Relaxed structures from a DFT study of an adlayer of atomic O on Al/Ir-terminated IrAl(110)

They can include metastable forms and reference structures, such as a clean host or a free molecule. Learned potentials proposed many of the starting structures, and made any amorphous part.

A slab (Al32Ir32O16), relaxed in rev-vdW-DF2 with the first 32 atoms held:
80
Lattice="10.4141 0 0 -3.4714 9.8185 0 0 0 22.5" pbc="T T F"
Ir 0.868 1.227 6
Al 3.471 1.227 6
Ir 6.075 1.227 6
Al 8.678 1.227 6
Al 0 3.682 6
Ir 2.603 3.682 6
Al 5.207 3.682 6
Ir 7.81 3.682 6
Ir -0.868 6.136 6
Al 1.736 6.136 6
Ir 4.339 6.136 6
Al 6.943 6.136 6
Al -1.736 8.591 6
Ir 0.868 8.591 6
Al 3.471 8.591 6
Ir 6.075 8.591 6
Al 0 0 8.126
Ir 2.603 0 8.126
Al 5.207 0 8.126
Ir 7.81 0 8.126
Ir -0.868 2.455 8.126
Al 1.736 2.455 8.126
Ir 4.339 2.455 8.126
Al 6.943 2.455 8.126
Al -1.736 4.909 8.126
Ir 0.868 4.909 8.126
Al 3.471 4.909 8.126
Ir 6.075 4.909 8.126
Ir -2.603 7.364 8.126
Al 0 7.364 8.126
Ir 2.603 7.364 8.126
Al 5.207 7.364 8.126
Al 3.57 1.25 10.133
Al 8.777 1.25 10.133
Al 1.682 6.077 10.143
Al 6.889 6.077 10.143
Ir 0.931 1.254 10.217
Ir 6.138 1.254 10.217
Al -0.005 3.69 10.198
Ir 2.594 3.694 10.229
Al 5.202 3.69 10.198
Ir 7.801 3.694 10.229
Ir -0.935 6.163 10.198
Ir 4.272 6.163 10.198
Ir 0.841 8.558 10.196
Ir 6.049 8.558 10.196
Al -1.742 8.586 10.366
Al 3.466 8.586 10.365
Ir 2.759 0.311 12.14
Ir 7.965 0.311 12.14
Ir 4.285 2.566 12.249
Ir 9.491 2.567 12.249
Ir 2.267 7.13 12.166
Ir 7.474 7.13 12.166
Ir 0.695 4.943 12.267
Ir 5.903 4.943 12.267
O -2.26 8.985 13.014
O 2.947 8.984 13.014
O 0.578 6.694 13.229
O 5.785 6.694 13.229
O 2.669 1.998 13.288
O 7.875 1.998 13.288
O -0.886 4.273 13.35
O 4.322 4.273 13.351
Al 5.036 0.188 13.453
Al 10.243 0.188 13.451
Al -0.776 7.819 13.571
Al 4.43 7.819 13.571
Al 1.28 2.862 13.9
Al 6.486 2.862 13.902
Al 2.948 5.158 14.019
Al 8.154 5.158 14.019
O 0.161 9.21 14.056
O 5.369 9.21 14.055
O 0.12 1.666 14.279
O 5.328 1.665 14.28
O -1.919 6.783 14.378
O 3.289 6.783 14.379
O 1.778 4.216 14.815
O 6.985 4.216 14.816

A slab (Al32Ir32O16), relaxed in rev-vdW-DF2 with the first 32 atoms held:
80
Lattice="10.4141 0 0 -3.4714 9.8185 0 0 0 22.5" pbc="T T F"
Ir 0.868 1.227 6
Al 3.471 1.227 6
Ir 6.075 1.227 6
Al 8.678 1.227 6
Al 0 3.682 6
Ir 2.603 3.682 6
Al 5.207 3.682 6
Ir 7.81 3.682 6
Ir -0.868 6.136 6
Al 1.736 6.136 6
Ir 4.339 6.136 6
Al 6.943 6.136 6
Al -1.736 8.591 6
Ir 0.868 8.591 6
Al 3.471 8.591 6
Ir 6.075 8.591 6
Al 0 0 8.126
Ir 2.603 0 8.126
Al 5.207 0 8.126
Ir 7.81 0 8.126
Ir -0.868 2.455 8.126
Al 1.736 2.455 8.126
Ir 4.339 2.455 8.126
Al 6.943 2.455 8.126
Al -1.736 4.909 8.126
Ir 0.868 4.909 8.126
Al 3.471 4.909 8.126
Ir 6.075 4.909 8.126
Ir -2.603 7.364 8.126
Al 0 7.364 8.126
Ir 2.603 7.364 8.126
Al 5.207 7.364 8.126
Al 3.483 1.126 10.133
Al 8.715 1.298 10.143
Al 1.747 6.036 10.133
Al 6.979 6.208 10.143
Ir 0.852 1.232 10.23
Ir 6.097 1.263 10.195
Ir 2.599 3.613 10.217
Al -0.01 3.684 10.198
Ir 7.763 3.737 10.199
Ir -0.883 6.141 10.229
Ir 4.362 6.173 10.195
Ir 0.863 8.522 10.218
Al -1.745 8.594 10.199
Ir 6.028 8.646 10.199
Al 5.208 3.69 10.366
Al 3.473 8.599 10.366
Ir 4.099 2.205 12.139
Ir 2.363 7.114 12.14
Ir 7.92 0.394 12.167
Ir 6.185 5.303 12.167
Ir 2.481 0.013 12.25
Ir 9.459 2.604 12.268
Ir 0.746 4.923 12.25
Ir 7.723 7.514 12.269
O 4.662 4.045 13.015
O 2.927 8.953 13.016
O 7.769 2.13 13.231
O 6.033 7.039 13.23
O 2.477 1.728 13.287
O 0.742 6.637 13.288
O -0.847 4.315 13.354
O -2.584 9.226 13.353
Al 4.973 0.098 13.451
Al 3.237 5.006 13.452
Al 6.257 3.033 13.571
Al 4.521 7.943 13.573
Al 1.202 2.748 13.908
Al -0.534 7.657 13.905
Al 10.008 0.408 14.02
Al 8.273 5.318 14.015
O 5.257 1.686 14.054
O 3.521 6.595 14.054
O 1.942 4.241 14.283
O 0.205 9.151 14.28
O 6.855 4.454 14.38
O 5.119 9.362 14.384
O 0.093 1.823 14.819
O -1.644 6.733 14.817

A slab (Al32Ir32O16), relaxed in rev-vdW-DF2 with the first 32 atoms held:
80
Lattice="10.4141 0 0 -3.4714 9.8185 0 0 0 22.5" pbc="T T F"
Ir 0.868 1.227 6
Al 3.471 1.227 6
Ir 6.075 1.227 6
Al 8.678 1.227 6
Al 0 3.682 6
Ir 2.603 3.682 6
Al 5.207 3.682 6
Ir 7.81 3.682 6
Ir -0.868 6.136 6
Al 1.736 6.136 6
Ir 4.339 6.136 6
Al 6.943 6.136 6
Al -1.736 8.591 6
Ir 0.868 8.591 6
Al 3.471 8.591 6
Ir 6.075 8.591 6
Al 0 0 8.126
Ir 2.603 0 8.126
Al 5.207 0 8.126
Ir 7.81 0 8.126
Ir -0.868 2.455 8.126
Al 1.736 2.455 8.126
Ir 4.339 2.455 8.126
Al 6.943 2.455 8.126
Al -1.736 4.909 8.126
Ir 0.868 4.909 8.126
Al 3.471 4.909 8.126
Ir 6.075 4.909 8.126
Ir -2.603 7.364 8.126
Al 0 7.364 8.126
Ir 2.603 7.364 8.126
Al 5.207 7.364 8.126
Al 5.169 3.612 10.143
Al -0.013 3.783 10.132
Al 3.433 8.521 10.142
Al -1.748 8.692 10.132
Al 3.481 1.225 10.197
Ir 6.121 1.173 10.199
Ir 0.872 1.297 10.218
Ir 7.787 3.646 10.196
Ir 2.618 3.677 10.229
Al 1.745 6.134 10.197
Ir 4.385 6.082 10.199
Ir -0.864 6.206 10.218
Ir 0.882 8.587 10.229
Ir 6.052 8.555 10.195
Al 8.676 1.22 10.365
Al 6.94 6.129 10.366
Ir -0.63 2.705 12.139
Ir -2.365 7.615 12.14
Ir 5.964 4.515 12.167
Ir 0.989 4.896 12.249
Ir 4.227 9.424 12.166
Ir -0.746 9.805 12.249
Ir 4.426 2.304 12.268
Ir 2.691 7.213 12.267
O 9.22 0.865 13.015
O 7.485 5.775 13.016
O 6.115 2.778 13.23
O 4.38 7.688 13.229
O 0.991 3.183 13.288
O -0.743 8.092 13.287
O 4.321 0.591 13.351
O 2.584 5.501 13.352
Al -3.239 9.722 13.449
Al -1.503 4.813 13.451
Al 7.627 1.875 13.574
Al 5.893 6.785 13.572
Al 2.269 2.162 13.9
Al 0.533 7.07 13.901
Al 3.878 4.5 14.018
Al 2.143 9.411 14.021
O 8.626 3.224 14.054
O 6.891 8.134 14.055
O 1.529 0.669 14.278
O -0.208 5.578 14.281
O 7.029 0.458 14.391
O 5.293 5.367 14.384
O 3.38 3.083 14.814
O 1.647 7.991 14.812

A slab (Al32Ir32O16), relaxed in rev-vdW-DF2 with the first 32 atoms held:
80
Lattice="10.4141 0 0 -3.4714 9.8185 0 0 0 22.5" pbc="T T F"
Ir 0.868 1.227 6
Al 3.471 1.227 6
Ir 6.075 1.227 6
Al 8.678 1.227 6
Al 0 3.682 6
Ir 2.603 3.682 6
Al 5.207 3.682 6
Ir 7.81 3.682 6
Ir -0.868 6.136 6
Al 1.736 6.136 6
Ir 4.339 6.136 6
Al 6.943 6.136 6
Al -1.736 8.591 6
Ir 0.868 8.591 6
Al 3.471 8.591 6
Ir 6.075 8.591 6
Al 0 0 8.126
Ir 2.603 0 8.126
Al 5.207 0 8.126
Ir 7.81 0 8.126
Ir -0.868 2.455 8.126
Al 1.736 2.455 8.126
Ir 4.339 2.455 8.126
Al 6.943 2.455 8.126
Al -1.736 4.909 8.126
Ir 0.868 4.909 8.126
Al 3.471 4.909 8.126
Ir 6.075 4.909 8.126
Ir -2.603 7.364 8.126
Al 0 7.364 8.126
Ir 2.603 7.364 8.126
Al 5.207 7.364 8.126
Al 0.042 3.652 10.133
Al 5.264 3.762 10.148
Al -1.792 8.511 10.148
Ir 0.932 1.195 10.219
Ir 6.079 1.276 10.192
Al 8.733 1.283 10.162
Ir 2.655 3.632 10.218
Ir 7.853 3.703 10.221
Ir -0.874 6.09 10.221
Al 1.701 6.066 10.162
Ir 4.291 6.145 10.238
Al 6.918 6.154 10.185
Ir 0.823 8.571 10.192
Ir 6.051 8.634 10.238
Al 3.5 1.207 10.378
Al 3.424 8.625 10.35
Ir 7.898 0.288 12.151
Ir -0.847 2.565 12.199
Ir 4.62 2.714 12.161
Ir 0.771 4.852 12.199
Ir 6.239 4.899 12.249
Ir -2.539 7.213 12.249
Ir 2.361 7.185 12.151
Ir -1.019 9.468 12.161
O 4.019 0.84 12.945
O 3.986 8.227 12.934
O 0.856 3.077 13.145
O 6.263 3.192 13.285
O 7.884 5.471 13.308
Al 5.397 7.23 13.268
O -0.922 7.759 13.285
Al 1.986 9.642 13.281
Al 2.351 2.02 13.373
O 9.277 1.086 13.673
Al 3.621 4.799 13.703
O 2.068 5.619 13.674
Al -3.317 9.714 13.703
O 6.706 0.74 14.042
Al 7.599 2.226 14.041
Al 0.435 6.822 14.042
O 1.538 8.159 14.042
O 1.661 0.589 14.124
O 3.469 3.148 14.124
O 4.969 5.767 14.111
O 6.633 8.12 14.111
Al -1.613 4.823 14.664
O 8.305 3.298 15.181
O -0.341 5.799 15.182
